Relaxed point defects in NaKBa7TeAl12O24 (R3m)

Each is one defect in a periodic cell, named by the atoms that it adds and removes. Nearby atoms may have rearranged, and its site needn't be the most stable one. Unless it was free, the lattice is the bulk crystal's, which may come from another functional.

One Ba vacancy (Al24Ba13K2Na2O48Te2), relaxed in r2SCAN:
91
Lattice="6.8256 11.8223 0 6.8256 -11.8223 0 0 15.7631 -11.1608" pbc="T T T"
O 4.509 8.06 -11.128
O 9.211 8.056 -11.111
O 2.444 11.626 -11.131
O 11.279 11.637 -11.111
O 4.804 15.714 -11.131
O 8.924 15.708 -11.128
Na 6.799 3.954 -11.002
Ba 6.842 19.693 -10.219
O 4.448 18.289 -10.086
O 9.258 18.298 -10.093
O 6.861 22.468 -10.086
Al 3.454 7.861 -9.743
Al 1.744 10.811 -9.744
Ba 3.752 13.596 -9.653
Al 5.16 16.727 -9.744
Al 8.569 16.721 -9.743
Al 3.456 19.707 -9.714
Al 5.137 22.618 -9.714
Ba 6.905 8.353 -9.581
Ba 9.869 13.486 -9.581
O 4.629 20.971 -9.501
O 6.864 17.006 -9.418
O 9.18 21.017 -9.418
O 4.492 7.758 -8.334
O 9.243 7.836 -8.315
O 11.485 11.72 -8.315
O 2.181 11.767 -8.341
O 4.551 15.871 -8.341
O 9.177 15.874 -8.333
Te 6.687 11.902 -8.193
O 6.879 6.782 -7.33
O 2.488 14.326 -7.315
O 11.217 14.295 -7.33
Ba 3.713 9.99 -7.057
Ba 6.855 15.432 -7.057
Al 3.472 3.908 -6.971
K 6.874 3.912 -6.986
Al 5.177 6.86 -6.971
Al 8.595 6.906 -6.97
Na 10.126 9.916 -6.97
Al 11.966 12.747 -6.97
Al 1.73 12.792 -6.973
Al 3.437 15.749 -6.973
O 6.855 1.166 -6.675
O 9.242 5.301 -6.675
O 4.508 5.278 -6.644
O 2.369 11.944 -5.555
O 4.491 15.619 -5.555
O 4.6 0.156 -5.495
O 2.423 3.796 -5.548
O 4.748 7.824 -5.548
O 8.99 7.759 -5.495
O 9.231 10.433 -4.584
O 4.486 10.422 -4.52
Ba 6.894 11.782 -4.498
O 6.868 14.547 -4.52
Al 3.46 -0.05 -4.205
Al 1.755 2.935 -4.174
Al 5.16 8.833 -4.174
Al 8.598 8.849 -4.205
Al 3.442 11.795 -4.175
Al 5.157 14.765 -4.175
Ba 6.834 0.496 -4.023
Ba 3.931 5.611 -3.993
Ba 9.812 5.654 -4.023
O 6.872 9.097 -3.894
O 9.207 13.143 -3.894
O 4.515 13.155 -3.889
O 9.255 -0.136 -2.751
O 11.57 3.874 -2.751
O 4.447 -0.147 -2.745
O 2.172 3.868 -2.748
O 4.56 8.006 -2.748
O 9.175 8.042 -2.745
Te 6.885 3.906 -2.619
O 6.863 -1.148 -1.802
O 2.492 6.442 -1.798
O 11.251 6.451 -1.802
Al 5.168 -6.897 -1.395
Al 3.474 -3.966 -1.401
Al 5.17 -1.027 -1.401
Al 8.556 -1.029 -1.395
Ba 3.401 1.91 -1.35
Ba 10.247 1.964 -1.388
Al 1.745 4.919 -1.388
Al 3.437 7.85 -1.388
Ba 6.871 7.919 -1.351
K 6.859 -3.961 -1.348
O 6.869 -6.686 -1.061
O 4.503 -2.601 -1.054
O 9.224 -2.607 -1.061
